Relaxed structures from a DFT study of HCHO adsorbed on Ru(10-15)

They can include metastable forms and reference structures, such as a clean host or a free molecule. Learned potentials proposed many of the starting structures, and made any amorphous part.

A slab (CH2ORu80), relaxed in rev-vdW-DF2 with the first 40 atoms held:
84
Lattice="12.5651 0 0 -1.1695 10.7792 0 0 0 22.5" pbc="T T F"
Ru 6.883 0.747 6
Ru 6.591 3.442 6
Ru 6.299 6.136 6
Ru 6.006 8.831 6
Ru 0.308 0.034 6.134
Ru 0.016 2.728 6.134
Ru -0.276 5.423 6.134
Ru -0.569 8.118 6.134
Ru 4.544 1.856 6.804
Ru 4.252 4.551 6.804
Ru 3.96 7.246 6.804
Ru 3.667 9.941 6.804
Ru 10.535 1.143 6.937
Ru 10.242 3.838 6.937
Ru 9.95 6.533 6.937
Ru 9.657 9.227 6.937
Ru 2.498 0.271 7.607
Ru 2.205 2.966 7.607
Ru 1.913 5.661 7.607
Ru 1.621 8.355 7.607
Ru 8.196 2.252 7.741
Ru 7.903 4.947 7.741
Ru 7.611 7.642 7.741
Ru 7.318 10.337 7.741
Ru 0.159 1.381 8.411
Ru -0.134 4.075 8.411
Ru -0.426 6.77 8.411
Ru -0.718 9.465 8.411
Ru 6.149 0.667 8.544
Ru 5.857 3.362 8.544
Ru 5.564 6.057 8.544
Ru 5.272 8.752 8.544
Ru 10.385 2.49 9.214
Ru 10.092 5.185 9.214
Ru 9.8 7.88 9.214
Ru 9.508 10.574 9.214
Ru 3.81 1.777 9.348
Ru 3.518 4.471 9.348
Ru 3.225 7.166 9.348
Ru 2.933 9.861 9.348
Ru 8.35 0.909 10.009
Ru 8.054 3.601 10.011
Ru 7.759 6.294 10.011
Ru 7.473 8.993 10.014
Ru 1.768 0.192 10.113
Ru 1.474 2.886 10.112
Ru 1.179 5.581 10.112
Ru 0.888 8.279 10.113
Ru 6.005 2.019 10.791
Ru 5.699 4.702 10.804
Ru 5.401 7.418 10.809
Ru 5.124 10.098 10.789
Ru 11.97 1.3 10.934
Ru 11.679 3.992 10.933
Ru 11.382 6.687 10.934
Ru 11.094 9.385 10.934
Ru 3.641 3.124 11.65
Ru 3.328 5.803 11.6
Ru 3.045 8.505 11.641
Ru 3.933 0.424 11.66
Ru 9.632 2.41 11.74
Ru 9.332 5.101 11.742
Ru 9.036 7.795 11.743
Ru 8.755 10.495 11.741
Ru 1.582 1.531 12.325
Ru 1.286 4.229 12.32
Ru 0.994 6.923 12.316
Ru 0.699 9.62 12.326
Ru 7.553 0.821 12.468
Ru 7.248 3.523 12.476
Ru 7.002 6.218 12.451
Ru 6.693 8.928 12.468
Ru 11.891 2.654 13.078
Ru 11.595 5.346 13.08
Ru 11.302 8.043 13.079
Ru 11.013 10.74 13.079
Ru 5.33 1.946 13.225
Ru 4.457 10.032 13.222
Ru 5.03 4.57 13.284
Ru 4.704 7.362 13.288
O 4.641 5.926 14.818
C 5.492 6.946 15.191
H 6.557 6.688 15.274
H 5.089 7.574 15.997

A slab (CH2ORu80), relaxed in rev-vdW-DF2 with the first 40 atoms held:
84
Lattice="12.5651 0 0 -1.1695 10.7792 0 0 0 22.5" pbc="T T F"
Ru 6.883 0.747 6
Ru 6.591 3.442 6
Ru 6.299 6.136 6
Ru 6.006 8.831 6
Ru 0.308 0.034 6.134
Ru 0.016 2.728 6.134
Ru -0.276 5.423 6.134
Ru -0.569 8.118 6.134
Ru 4.544 1.856 6.804
Ru 4.252 4.551 6.804
Ru 3.96 7.246 6.804
Ru 3.667 9.941 6.804
Ru 10.535 1.143 6.937
Ru 10.242 3.838 6.937
Ru 9.95 6.533 6.937
Ru 9.657 9.227 6.937
Ru 2.498 0.271 7.607
Ru 2.205 2.966 7.607
Ru 1.913 5.661 7.607
Ru 1.621 8.355 7.607
Ru 8.196 2.252 7.741
Ru 7.903 4.947 7.741
Ru 7.611 7.642 7.741
Ru 7.318 10.337 7.741
Ru 0.159 1.381 8.411
Ru -0.134 4.075 8.411
Ru -0.426 6.77 8.411
Ru -0.718 9.465 8.411
Ru 6.149 0.667 8.544
Ru 5.857 3.362 8.544
Ru 5.564 6.057 8.544
Ru 5.272 8.752 8.544
Ru 10.385 2.49 9.214
Ru 10.092 5.185 9.214
Ru 9.8 7.88 9.214
Ru 9.508 10.574 9.214
Ru 3.81 1.777 9.348
Ru 3.518 4.471 9.348
Ru 3.225 7.166 9.348
Ru 2.933 9.861 9.348
Ru 8.347 0.908 10.009
Ru 8.056 3.601 10.01
Ru 7.765 6.295 10.009
Ru 7.472 8.987 10.009
Ru 1.763 0.194 10.115
Ru 1.474 2.883 10.122
Ru 1.181 5.584 10.115
Ru 0.893 8.273 10.114
Ru 6.003 2.016 10.793
Ru 5.709 4.71 10.794
Ru 5.419 7.404 10.796
Ru 5.124 10.101 10.794
Ru 11.972 1.302 10.945
Ru 11.673 3.996 10.937
Ru 11.385 6.691 10.942
Ru 11.099 9.383 10.951
Ru 3.927 0.428 11.649
Ru 3.628 3.122 11.647
Ru 3.345 5.815 11.645
Ru 3.058 8.504 11.641
Ru 9.627 2.409 11.736
Ru 9.334 5.106 11.741
Ru 9.053 7.795 11.723
Ru 8.748 10.499 11.725
Ru 1.579 1.539 12.332
Ru 1.278 4.233 12.326
Ru 0.981 6.936 12.327
Ru 0.757 9.608 12.305
Ru 7.549 0.821 12.469
Ru 7.255 3.514 12.471
Ru 6.965 6.21 12.47
Ru 6.669 8.906 12.47
Ru 11.875 2.671 13.084
Ru 11.593 5.35 13.085
Ru 11.33 8.053 13.131
Ru 11.017 10.734 13.134
Ru 5.319 1.941 13.229
Ru 5.027 4.635 13.23
Ru 4.741 7.329 13.231
Ru 4.447 10.025 13.229
H 8.995 9.777 14.722
O 11.065 9.367 14.795
C 9.993 10.205 14.888
H 11.245 0.173 15.69

A slab (CH2ORu80), relaxed in rev-vdW-DF2 with the first 40 atoms held:
84
Lattice="12.5651 0 0 -1.1695 10.7792 0 0 0 22.5" pbc="T T F"
Ru 6.883 0.747 6
Ru 6.591 3.442 6
Ru 6.299 6.136 6
Ru 6.006 8.831 6
Ru 0.308 0.034 6.134
Ru 0.016 2.728 6.134
Ru -0.276 5.423 6.134
Ru -0.569 8.118 6.134
Ru 4.544 1.856 6.804
Ru 4.252 4.551 6.804
Ru 3.96 7.246 6.804
Ru 3.667 9.941 6.804
Ru 10.535 1.143 6.937
Ru 10.242 3.838 6.937
Ru 9.95 6.533 6.937
Ru 9.657 9.227 6.937
Ru 2.498 0.271 7.607
Ru 2.205 2.966 7.607
Ru 1.913 5.661 7.607
Ru 1.621 8.355 7.607
Ru 8.196 2.252 7.741
Ru 7.903 4.947 7.741
Ru 7.611 7.642 7.741
Ru 7.318 10.337 7.741
Ru 0.159 1.381 8.411
Ru -0.134 4.075 8.411
Ru -0.426 6.77 8.411
Ru -0.718 9.465 8.411
Ru 6.149 0.667 8.544
Ru 5.857 3.362 8.544
Ru 5.564 6.057 8.544
Ru 5.272 8.752 8.544
Ru 10.385 2.49 9.214
Ru 10.092 5.185 9.214
Ru 9.8 7.88 9.214
Ru 9.508 10.574 9.214
Ru 3.81 1.777 9.348
Ru 3.518 4.471 9.348
Ru 3.225 7.166 9.348
Ru 2.933 9.861 9.348
Ru 8.346 0.906 10.006
Ru 8.055 3.602 10.006
Ru 7.767 6.297 10.011
Ru 7.471 8.988 10.008
Ru 1.767 0.188 10.111
Ru 1.475 2.889 10.114
Ru 1.185 5.579 10.112
Ru 0.89 8.282 10.116
Ru 6 2.014 10.794
Ru 5.712 4.71 10.791
Ru 5.415 7.405 10.796
Ru 5.124 10.101 10.795
Ru 11.973 1.296 10.947
Ru 11.67 3.998 10.935
Ru 11.387 6.685 10.932
Ru 11.093 9.387 10.95
Ru 3.929 0.424 11.646
Ru 3.638 3.122 11.644
Ru 3.348 5.818 11.643
Ru 3.055 8.509 11.643
Ru 9.637 2.407 11.72
Ru 9.346 5.097 11.743
Ru 9.05 7.801 11.741
Ru 8.76 10.491 11.709
Ru 1.592 1.536 12.32
Ru 1.297 4.238 12.33
Ru 1.003 6.928 12.317
Ru 0.697 9.614 12.336
Ru 7.546 0.821 12.469
Ru 7.26 3.516 12.467
Ru 6.965 6.209 12.47
Ru 6.675 8.904 12.467
Ru 12.214 0.007 13.147
Ru 11.951 2.633 13.126
Ru 11.609 5.368 13.088
Ru 11.312 7.994 13.089
Ru 5.327 1.944 13.229
Ru 5.032 4.636 13.228
Ru 4.743 7.331 13.233
Ru 4.449 10.024 13.23
O 11.467 0.36 14.889
C 11.254 1.72 14.911
H 10.194 1.981 15.074
H 11.943 2.246 15.609

A slab (CH2ORu80), relaxed in rev-vdW-DF2 with the first 40 atoms held:
84
Lattice="12.5651 0 0 -1.1695 10.7792 0 0 0 22.5" pbc="T T F"
Ru 6.883 0.747 6
Ru 6.591 3.442 6
Ru 6.299 6.136 6
Ru 6.006 8.831 6
Ru 0.308 0.034 6.134
Ru 0.016 2.728 6.134
Ru -0.276 5.423 6.134
Ru -0.569 8.118 6.134
Ru 4.544 1.856 6.804
Ru 4.252 4.551 6.804
Ru 3.96 7.246 6.804
Ru 3.667 9.941 6.804
Ru 10.535 1.143 6.937
Ru 10.242 3.838 6.937
Ru 9.95 6.533 6.937
Ru 9.657 9.227 6.937
Ru 2.498 0.271 7.607
Ru 2.205 2.966 7.607
Ru 1.913 5.661 7.607
Ru 1.621 8.355 7.607
Ru 8.196 2.252 7.741
Ru 7.903 4.947 7.741
Ru 7.611 7.642 7.741
Ru 7.318 10.337 7.741
Ru 0.159 1.381 8.411
Ru -0.134 4.075 8.411
Ru -0.426 6.77 8.411
Ru -0.718 9.465 8.411
Ru 6.149 0.667 8.544
Ru 5.857 3.362 8.544
Ru 5.564 6.057 8.544
Ru 5.272 8.752 8.544
Ru 10.385 2.49 9.214
Ru 10.092 5.185 9.214
Ru 9.8 7.88 9.214
Ru 9.508 10.574 9.214
Ru 3.81 1.777 9.348
Ru 3.518 4.471 9.348
Ru 3.225 7.166 9.348
Ru 2.933 9.861 9.348
Ru 8.35 0.907 10.01
Ru 8.056 3.598 10.006
Ru 7.766 6.298 10.01
Ru 7.47 8.994 10.006
Ru 1.768 0.186 10.116
Ru 1.478 2.884 10.117
Ru 1.181 5.576 10.112
Ru 0.893 8.274 10.12
Ru 6.003 2.015 10.794
Ru 5.711 4.71 10.795
Ru 5.415 7.405 10.796
Ru 5.126 10.101 10.794
Ru 11.965 1.297 10.939
Ru 11.676 4 10.946
Ru 11.38 6.691 10.946
Ru 11.088 9.393 10.931
Ru 3.926 0.426 11.646
Ru 3.637 3.117 11.646
Ru 3.344 5.815 11.647
Ru 3.049 8.513 11.649
Ru 9.629 2.412 11.741
Ru 9.318 5.104 11.723
Ru 9.044 7.807 11.723
Ru 8.751 10.488 11.74
Ru 1.573 1.532 12.322
Ru 1.307 4.204 12.315
Ru 1.026 6.938 12.306
Ru 0.68 9.602 12.328
Ru 7.55 0.821 12.472
Ru 7.258 3.515 12.47
Ru 6.962 6.211 12.472
Ru 6.671 8.905 12.469
Ru 11.901 2.645 13.082
Ru 11.611 5.354 13.136
Ru 11.305 8.038 13.122
Ru 11.01 10.743 13.084
Ru 5.321 1.94 13.23
Ru 5.029 4.635 13.23
Ru 4.736 7.333 13.231
Ru 4.443 10.025 13.229
O 11.234 6.722 14.766
C -0.216 5.97 15.014
H 0.745 6.505 15.052
H -0.355 5.206 15.793

A slab (CH2ORu80), relaxed in rev-vdW-DF2 with the first 40 atoms held:
84
Lattice="12.5651 0 0 -1.1695 10.7792 0 0 0 22.5" pbc="T T F"
Ru 6.883 0.747 6
Ru 6.591 3.442 6
Ru 6.299 6.136 6
Ru 6.006 8.831 6
Ru 0.308 0.034 6.134
Ru 0.016 2.728 6.134
Ru -0.276 5.423 6.134
Ru -0.569 8.118 6.134
Ru 4.544 1.856 6.804
Ru 4.252 4.551 6.804
Ru 3.96 7.246 6.804
Ru 3.667 9.941 6.804
Ru 10.535 1.143 6.937
Ru 10.242 3.838 6.937
Ru 9.95 6.533 6.937
Ru 9.657 9.227 6.937
Ru 2.498 0.271 7.607
Ru 2.205 2.966 7.607
Ru 1.913 5.661 7.607
Ru 1.621 8.355 7.607
Ru 8.196 2.252 7.741
Ru 7.903 4.947 7.741
Ru 7.611 7.642 7.741
Ru 7.318 10.337 7.741
Ru 0.159 1.381 8.411
Ru -0.134 4.075 8.411
Ru -0.426 6.77 8.411
Ru -0.718 9.465 8.411
Ru 6.149 0.667 8.544
Ru 5.857 3.362 8.544
Ru 5.564 6.057 8.544
Ru 5.272 8.752 8.544
Ru 10.385 2.49 9.214
Ru 10.092 5.185 9.214
Ru 9.8 7.88 9.214
Ru 9.508 10.574 9.214
Ru 3.81 1.777 9.348
Ru 3.518 4.471 9.348
Ru 3.225 7.166 9.348
Ru 2.933 9.861 9.348
Ru 8.343 0.909 10.014
Ru 8.059 3.601 10.006
Ru 7.761 6.294 10.009
Ru 7.47 8.989 10.02
Ru 1.772 0.193 10.117
Ru 1.477 2.886 10.114
Ru 1.183 5.581 10.112
Ru 0.896 8.275 10.116
Ru 6 2.01 10.79
Ru 5.708 4.717 10.79
Ru 5.409 7.414 10.775
Ru 5.122 10.097 10.764
Ru 11.967 1.3 10.936
Ru 11.674 3.993 10.937
Ru 11.386 6.688 10.935
Ru 11.085 9.382 10.938
Ru 3.07 8.514 11.647
Ru 3.94 0.417 11.655
Ru 9.628 2.409 11.742
Ru 3.632 3.114 11.65
Ru 9.336 5.103 11.742
Ru 3.343 5.822 11.655
Ru 9.033 7.797 11.744
Ru 8.736 10.49 11.746
Ru 1.575 1.534 12.325
Ru 1.287 4.227 12.323
Ru 0.995 6.925 12.319
Ru 0.695 9.616 12.321
Ru 7.524 0.805 12.476
Ru 7.262 3.516 12.461
Ru 6.948 6.217 12.478
Ru 6.672 8.912 12.469
Ru 11.892 2.654 13.081
Ru 11.598 5.35 13.08
Ru 11.302 8.04 13.082
Ru 11.011 10.738 13.08
Ru 5.326 1.973 13.224
Ru 5.035 4.616 13.221
Ru 4.736 7.266 13.316
Ru 4.405 10.031 13.319
C 4.33 8.167 15.169
O 4.153 9.531 15.153
H 3.393 7.627 15.424
H 5.184 7.86 15.805
